Relaxed surfaces of ZnSbNi6 (Fm-3m)

Miller indices refer to the conventional cell with roughly a = 7.2 Å. A slab's termination, or an adsorbate's site, needn't be the most stable one. Unless it was free, the lattice is the bulk crystal's, which may come from another functional.

A (111) slab (18 Ni, 3 Sb and 3 Zn atoms, net moment 6.3 μB), relaxed in r2SCAN with the first 8 atoms held:
24
Lattice="5.1105 0 0 -2.5552 4.4258 0 0 0 24.7117" pbc="T T F"
Ni 1.278 0.738 11.313
Ni 3.833 0.738 11.313
Zn 0 2.951 11.313
Ni 2.555 2.951 11.313
Sb 0 0 13.399
Ni 2.555 0 13.399
Ni -1.278 2.213 13.399
Ni 1.278 2.213 13.399
Zn 0 0 7.073
Ni -1.241 2.234 7.197
Ni 1.241 2.234 7.197
Ni 0 4.384 7.197
Ni 0 1.464 9.227
Sb 2.555 1.475 9.23
Ni -1.288 3.694 9.227
Ni 1.288 3.694 9.227
Zn 2.555 1.475 15.428
Ni 0 1.511 15.498
Ni -1.247 3.671 15.498
Ni 1.247 3.671 15.498
Ni 1.28 0.739 17.44
Ni 3.831 0.739 17.44
Ni 2.555 2.948 17.44
Sb 0 2.951 17.859

A (110) slab (24 Ni, 4 Sb and 4 Zn atoms, net moment 10.7 μB), relaxed in r2SCAN:
32
Lattice="5.1105 0 0 0 7.2273 0 0 0 24.501" pbc="T T F"
Ni 1.296 1.755 7.415
Ni 3.815 1.755 7.415
Sb 0 3.831 8.143
Zn 0 7.146 8.409
Ni 2.555 0.01 8.469
Ni 2.555 3.581 8.521
Ni 1.238 1.831 9.732
Ni 3.872 1.831 9.732
Ni 1.276 5.407 9.669
Ni 3.834 5.407 9.669
Ni 0 3.614 10.89
Zn 2.555 3.615 11
Ni 0 7.22 10.967
Sb 2.555 7.221 11.005
Ni 1.272 5.412 12.241
Ni 3.839 5.412 12.241
Ni 1.283 1.798 12.26
Ni 3.827 1.798 12.26
Zn 0 0.001 13.501
Sb 0 3.607 13.496
Ni 2.555 3.606 13.534
Ni 2.555 0 13.611
Ni 1.279 1.793 14.832
Ni 3.832 1.793 14.832
Ni 1.317 5.445 14.769
Ni 3.793 5.445 14.769
Ni 0 3.624 16.032
Ni 0 7.194 15.98
Zn 2.555 3.533 16.092
Sb 2.555 0.217 16.358
Ni 1.26 5.368 17.086
Ni 3.851 5.368 17.086

A (331) slab (42 Ni, 7 Sb and 7 Zn atoms, net moment 16.1 μB), relaxed in r2SCAN with the first 24 atoms held:
56
Lattice="5.1105 0 0 2.5552 11.138 0 0 0 25.0574" pbc="T T F"
Sb 2.555 0.586 10.456
Ni 5.11 0.586 10.456
Ni 3.833 6.155 10.456
Ni 6.388 6.155 10.456
Ni 1.278 2.638 11.285
Ni 3.833 2.638 11.285
Ni 2.555 8.207 11.285
Zn 5.11 8.207 11.285
Ni 2.555 4.69 12.114
Sb 5.11 4.69 12.114
Ni 3.833 10.259 12.114
Ni 6.388 10.259 12.114
Ni 2.555 1.172 12.943
Zn 5.11 1.172 12.943
Ni 3.833 6.741 12.943
Ni 6.388 6.741 12.943
Ni 1.278 3.224 13.772
Ni 3.833 3.224 13.772
Sb 2.555 8.793 13.772
Ni 5.11 8.793 13.772
Zn 2.555 5.276 14.601
Ni 5.11 5.276 14.601
Ni 3.833 10.845 14.601
Ni 6.388 10.845 14.601
Sb 5.11 3.467 6.984
Ni 2.555 3.485 7.303
Ni 3.883 9.276 7.356
Ni 6.338 9.276 7.356
Zn 5.11 0.109 7.929
Ni 2.555 0.073 8.007
Ni 1.256 5.424 8.074
Ni 3.855 5.424 8.074
Sb 2.555 7.513 8.557
Ni 1.257 2.07 8.782
Ni 3.853 2.07 8.782
Ni 5.11 7.564 8.783
Ni 5.11 4.057 9.647
Zn 2.555 4.075 9.703
Ni 3.81 9.643 9.661
Ni 6.411 9.643 9.661
Sb 2.555 1.769 15.405
Ni 5.11 1.768 15.41
Ni 3.873 7.301 15.412
Ni 6.348 7.301 15.412
Ni 1.262 3.837 16.282
Ni 3.848 3.837 16.282
Ni 2.555 9.442 16.291
Zn 5.11 9.455 16.288
Ni 1.231 0.304 17.044
Ni 3.88 0.304 17.044
Ni 2.555 5.895 17.005
Sb 5.11 5.772 17.352
Ni 3.792 7.932 17.683
Ni 6.429 7.932 17.683
Ni 2.555 2.317 17.807
Zn 5.11 2.294 17.858

A (100) slab (18 Ni, 3 Sb and 3 Zn atoms, net moment 6.3 μB), relaxed in r2SCAN with the first 8 atoms held:
24
Lattice="5.1105 0 0 0 5.1105 0 0 0 23.3141" pbc="T T F"
Ni 1.278 1.278 10.754
Ni 3.833 1.278 10.754
Ni 1.278 3.833 10.754
Ni 3.833 3.833 10.754
Sb 0 0 12.56
Ni 2.555 0 12.56
Ni 0 2.555 12.56
Zn 2.555 2.555 12.56
Ni 1.219 1.219 7.228
Ni 3.892 1.219 7.228
Ni 1.219 3.892 7.228
Ni 3.892 3.892 7.228
Ni 2.555 0 8.946
Ni 0 2.555 8.946
Sb 2.555 2.555 8.897
Zn 0 0 9.006
Ni 1.303 1.303 14.362
Ni 3.807 1.303 14.362
Ni 1.303 3.807 14.362
Ni 3.807 3.807 14.362
Ni 2.555 0 16.029
Ni 0 2.555 16.029
Zn 0 0 16.058
Sb 2.555 2.555 16.402
